Relaxed structures: BaCaAl4Se4Te4

A uniaxial stress strained BaCaAl4Se4Te4 along [010]. Positive strain is tensile. Indices refer to the conventional cell of the ordered crystal (C222). The atoms and the rest of the lattice relaxed, so that the only stress is the imposed one.

BaCaAl4Se4Te4 (C222), relaxed in r2SCAN (VASP):
{"group": "C222", "cell": {"a": 6.514, "b": 11.657, "c": 11.465}, "sites": [["Al", "8l", 0.0168, 0.2557, 0.2606], ["Ba", "2a", 0, 0, 0], ["Ca", "2d", 0, 0, 0.5], ["Se", "4k", 0.25, 0.25, 0.0974], ["Se", "4k", 0.25, 0.25, 0.4211], ["Te", "8l", 0.2428, 0.0801, 0.7367]]}

BaCaAl4Se4Te4 (C222), -0.75% uniaxial strain along [010], relaxed in r2SCAN (VASP):
{"group": "C222", "cell": {"a": 6.522, "b": 11.571, "c": 11.485}, "sites": [["Al", "8l", 0.017, 0.2558, 0.2608], ["Ba", "2a", 0, 0, 0], ["Ca", "2d", 0, 0, 0.5], ["Se", "4k", 0.25, 0.25, 0.0978], ["Se", "4k", 0.25, 0.25, 0.4211], ["Te", "8l", 0.2427, 0.0793, 0.7367]]}

BaCaAl4Se4Te4 (C222), -0.75% uniaxial strain along [010], relaxed in PBEsol (VASP):
{"group": "C222", "cell": {"a": 6.482, "b": 11.234, "c": 11.327}, "sites": [["Al", "8l", 0.017, 0.2559, 0.2613], ["Ba", "2a", 0, 0, 0], ["Ca", "2d", 0, 0, 0.5], ["Se", "4k", 0.25, 0.25, 0.0943], ["Se", "4k", 0.25, 0.25, 0.426], ["Te", "8l", 0.2434, 0.0732, 0.7368]]}

BaCaAl4Se4Te4 (C222), +0.75% uniaxial strain along [010], relaxed in r2SCAN (VASP):
{"group": "C222", "cell": {"a": 6.505, "b": 11.746, "c": 11.445}, "sites": [["Al", "8l", 0.0166, 0.2555, 0.2605], ["Ba", "2a", 0, 0, 0], ["Ca", "2d", 0, 0, 0.5], ["Se", "4k", 0.25, 0.25, 0.097], ["Se", "4k", 0.25, 0.25, 0.4211], ["Te", "8l", 0.2429, 0.0809, 0.7368]]}

BaCaAl4Se4Te4 (C222), +0.75% uniaxial strain along [010], relaxed in PBEsol (VASP):
{"group": "C222", "cell": {"a": 6.462, "b": 11.404, "c": 11.285}, "sites": [["Al", "8l", 0.0164, 0.2554, 0.2609], ["Ba", "2a", 0, 0, 0], ["Ca", "2d", 0, 0, 0.5], ["Se", "4k", 0.25, 0.25, 0.0934], ["Se", "4k", 0.25, 0.25, 0.4259], ["Te", "8l", 0.2437, 0.0748, 0.7369]]}

BaCaAl4Se4Te4 (C222), +1.5% uniaxial strain along [010], relaxed in r2SCAN (VASP):
{"group": "C222", "cell": {"a": 6.496, "b": 11.833, "c": 11.426}, "sites": [["Al", "8l", 0.0164, 0.2554, 0.2603], ["Ba", "2a", 0, 0, 0], ["Ca", "2d", 0, 0, 0.5], ["Se", "4k", 0.25, 0.25, 0.0965], ["Se", "4k", 0.25, 0.25, 0.4212], ["Te", "8l", 0.243, 0.0818, 0.7368]]}

BaCaAl4Se4Te4 (C222), +1.5% uniaxial strain along [010], relaxed in PBEsol (VASP):
{"group": "C222", "cell": {"a": 6.453, "b": 11.489, "c": 11.265}, "sites": [["Al", "8l", 0.0161, 0.2553, 0.2607], ["Ba", "2a", 0, 0, 0], ["Ca", "2d", 0, 0, 0.5], ["Se", "4k", 0.25, 0.25, 0.0929], ["Se", "4k", 0.25, 0.25, 0.4259], ["Te", "8l", 0.2439, 0.0756, 0.7369]]}

BaCaAl4Se4Te4 (C222), +1.5% uniaxial strain along [010], other dimensions held, relaxed in r2SCAN (VASP):
{"group": "C222", "cell": {"a": 6.514, "b": 11.833, "c": 11.464}, "sites": [["Al", "8l", 0.0165, 0.2555, 0.2605], ["Ba", "2a", 0, 0, 0], ["Ca", "2d", 0, 0, 0.5], ["Se", "4k", 0.25, 0.25, 0.0974], ["Se", "4k", 0.25, 0.25, 0.4208], ["Te", "8l", 0.2425, 0.0819, 0.7368]]}

BaCaAl4Se4Te4 (C222), +1.5% uniaxial strain along [010], other dimensions held, relaxed in PBEsol (VASP):
{"group": "C222", "cell": {"a": 6.472, "b": 11.489, "c": 11.306}, "sites": [["Al", "8l", 0.0163, 0.2556, 0.2609], ["Ba", "2a", 0, 0, 0], ["Ca", "2d", 0, 0, 0.5], ["Se", "4k", 0.25, 0.25, 0.0939], ["Se", "4k", 0.25, 0.25, 0.4255], ["Te", "8l", 0.2432, 0.0759, 0.7369]]}
